Relaxed crystal structures

Mg13Ag3 (P-6m2), relaxed in r2SCAN:
{"group": "P-6m2", "cell": {"a": 6.183, "c": 9.818}, "sites": [["Mg", "1a", 0, 0, 0], ["Mg", "3j", 0.497, 0.503, 0], ["Mg", "3k", 0.4944, 0.5056, 0.5], ["Mg", "6n", 0.8362, 0.1638, 0.2564], ["Ag", "1b", 0, 0, 0.5], ["Ag", "2h", "1/3", "2/3", 0.2482]]}

Mg3Al2 (P4132), relaxed in r2SCAN:
{"group": "P4_132", "cell": {"a": 7.314}, "sites": [["Mg", "12d", 0.125, 0.2048, 0.4548], ["Al", "8c", 0.0685, 0.0685, 0.0685]]}

Mg8Tl (I4/mmm), relaxed in r2SCAN:
{"group": "I4/mmm", "cell": {"a": 9.511, "c": 4.473}, "sites": [["Mg", "8h", 0.3341, 0.3341, 0], ["Mg", "8i", 0.3331, 0, 0], ["Tl", "2a", 0, 0, 0]]}

Mg8Tl (C2/m), relaxed in r2SCAN:
{"group": "C2/m", "cell": {"a": 16.465, "b": 9.513, "c": 7.533, "beta": 136.61}, "sites": [["Tl", "4i", 0.1955, 0, 0.2526], ["Mg", "4i", 0.5264, 0, 0.2467], ["Mg", "4i", 0.8614, 0, 0.2506], ["Mg", "8j", 0.1941, 0.3336, 0.2464], ["Mg", "8j", 0.5277, 0.334, 0.2515], ["Mg", "8j", 0.8614, 0.333, 0.2525]]}

Mg6GaSn2 (Immm), relaxed in r2SCAN:
{"group": "Immm", "cell": {"a": 4.695, "b": 6.658, "c": 14.122}, "sites": [["Mg", "4g", 0, 0.2345, 0], ["Mg", "8l", 0, 0.2588, 0.3406], ["Ga", "2b", 0, 0.5, 0.5], ["Sn", "4j", 0.5, 0, 0.3336]]}

Mg6GaSn2 (P-62m), relaxed in r2SCAN:
{"group": "P-62m", "cell": {"a": 7.521, "c": 4.094}, "sites": [["Mg", "3f", 0.2462, 0, 0], ["Mg", "3g", 0.6167, 0, 0.5], ["Ga", "1b", 0, 0, 0.5], ["Sn", "2c", "1/3", "2/3", 0]]}

Mg6GaSn2 (Immm), relaxed in OFR2:
{"group": "Immm", "cell": {"a": 4.667, "b": 6.62, "c": 14.036}, "sites": [["Mg", "4g", 0, 0.2345, 0], ["Mg", "8l", 0, 0.2588, 0.3405], ["Ga", "2b", 0, 0.5, 0.5], ["Sn", "4j", 0.5, 0, 0.3336]]}

Mg6GaSn2 (P-62m), relaxed in OFR2:
{"group": "P-62m", "cell": {"a": 7.478, "c": 4.064}, "sites": [["Mg", "3f", 0.2465, 0, 0], ["Mg", "3g", 0.6168, 0, 0.5], ["Ga", "1b", 0, 0, 0.5], ["Sn", "2c", "1/3", "2/3", 0]]}

SrMg5 (P63/mmc), relaxed in r2SCAN:
{"group": "P6_3/mmc", "cell": {"a": 10.414, "c": 10.719}, "sites": [["Sr", "6h", 0.1886, 0.3772, 0.25], ["Mg", "12k", 0.1645, 0.329, 0.5879], ["Mg", "6h", 0.5695, 0.139, 0.25], ["Mg", "6g", 0.5, 0, 0], ["Mg", "4f", "1/3", "2/3", -0.0036], ["Mg", "2a", 0, 0, 0]]}

Sr3Mg16 (P63/mmc), relaxed in r2SCAN:
{"group": "P6_3/mmc", "cell": {"a": 10.359, "c": 10.996}, "sites": [["Sr", "6h", 0.1957, 0.3914, 0.25], ["Mg", "12k", 0.1606, 0.3212, 0.592], ["Mg", "6h", 0.5682, 0.1364, 0.25], ["Mg", "6g", 0.5, 0, 0], ["Mg", "4f", "1/3", "2/3", -0.0113], ["Mg", "2a", 0, 0, 0], ["Mg", "2b", 0, 0, 0.25]]}
